Relaxed structures: Pca21 HfO2(100) on I4/mmm Ba4As2O(001)

1 cell of HfO2(100) on 1 of Ba4As2O(001), with [001] along [010]; the film is strained by +2.4% and +2.0% in the plane and −1.3% along its normal. The learned potential PET-MAD placed the film on the substrate, for up to three pairs of terminations. DFT then relaxed up to 6 Å on each side of the interface, with the rest of the substrate held and the rest of the film rigid, and the same atoms of each slab alone.

The interface (6 As, 12 Ba, 14 Hf and 31 O atoms), relaxed in r2SCAN+rVV10:
63
Lattice="5.1361 0 0 0 5.1361 0 0 0 57.6" pbc="T T F"
Ba 0.001 0.014 7.294
As 2.565 2.566 8.026
O 0.003 0.004 9.858
Ba 2.565 0.003 10.27
Ba 5.133 2.574 10.273
As 2.568 2.568 12.764
Ba 0 0 13.442
Ba 2.568 2.568 16.024
As 0 0 16.702
Ba 2.568 0 19.044
Ba 0 2.568 19.044
O 2.568 2.568 19.044
As 0 0 21.385
Ba 2.568 2.568 22.063
Ba 0 0 24.645
As 2.568 2.568 25.323
O 0.008 5.132 27.509
Ba 2.575 0.004 27.636
Ba 5.136 2.566 27.635
As 2.568 2.578 30.06
Ba 0.035 5.111 30.538
O 4.059 1.139 32.632
O 1.108 3.997 32.736
Hf 2.584 2.563 33.035
Hf 5.091 0.012 33.92
O 1.556 1.37 34.34
O 3.667 3.691 34.281
O 4.053 1.183 35.379
O 0.849 4.22 35.585
Hf 2.325 0.438 36.155
Hf 4.721 2.86 36.387
O 3.08 3.885 36.999
O 0.98 1.493 37.34
O 3.489 1.499 37.759
O 0.401 3.863 38.174
Hf 2.209 2.847 38.708
Hf 4.781 0.443 39.034
O 2.961 4.553 39.572
O 0.922 1.825 40.074
O 3.491 1.827 40.247
O 0.395 4.552 40.747
Hf 2.214 0.443 41.284
Hf 4.778 2.848 41.613
O 2.971 3.866 42.149
O 0.92 1.453 42.649
O 3.488 1.453 42.823
O 0.401 3.863 43.327
Hf 2.209 2.847 43.861
Hf 4.781 0.443 44.187
O 2.961 4.553 44.724
O 0.914 1.82 45.168
O 3.5 1.801 45.522
O 0.453 4.527 45.884
Hf 2.181 0.399 46.468
Hf 4.809 2.866 46.789
O 3.148 4.008 47.377
O 1.009 1.582 47.693
O 3.616 1.633 48.305
O 0.682 4.057 48.48
Hf 2.244 2.957 49.171
Hf 4.889 0.454 49.344
O 3.453 4.301 50.063
O 1.043 1.674 50.252

The strained slab of Pca21 HfO2(100) alone (14 Hf and 28 O atoms), relaxed in r2SCAN+rVV10:
42
Lattice="5.1361 0 0 0 5.1361 0 0 0 30.72" pbc="T T F"
O 3.641 1.581 6.566
O 0.911 4.088 6.772
Hf 2.359 2.788 7.484
Hf 4.842 0.292 7.643
O 3.271 4.34 8.333
O 1.06 1.629 8.525
O 3.584 1.686 9.115
O 0.595 4.389 9.448
Hf 2.276 0.373 10.023
Hf 4.792 2.837 10.338
O 3.054 3.845 10.92
O 0.965 1.438 11.293
O 3.514 1.417 11.638
O 0.437 3.823 12.084
Hf 2.245 2.807 12.619
Hf 4.817 0.403 12.944
O 2.997 4.513 13.482
O 0.958 1.785 13.984
O 3.527 1.787 14.157
O 0.43 4.512 14.657
Hf 2.25 0.403 15.194
Hf 4.814 2.808 15.523
O 3.007 3.826 16.059
O 0.955 1.413 16.56
O 3.524 1.413 16.733
O 0.437 3.823 17.237
Hf 2.245 2.807 17.771
Hf 4.817 0.403 18.097
O 2.997 4.513 18.634
O 0.95 1.78 19.078
O 3.536 1.761 19.432
O 0.489 4.487 19.794
Hf 2.216 0.359 20.378
Hf 4.845 2.826 20.699
O 3.183 3.968 21.287
O 1.044 1.542 21.603
O 3.652 1.593 22.215
O 0.718 4.016 22.39
Hf 2.28 2.917 23.081
Hf 4.925 0.413 23.255
O 3.489 4.261 23.973
O 1.079 1.634 24.162
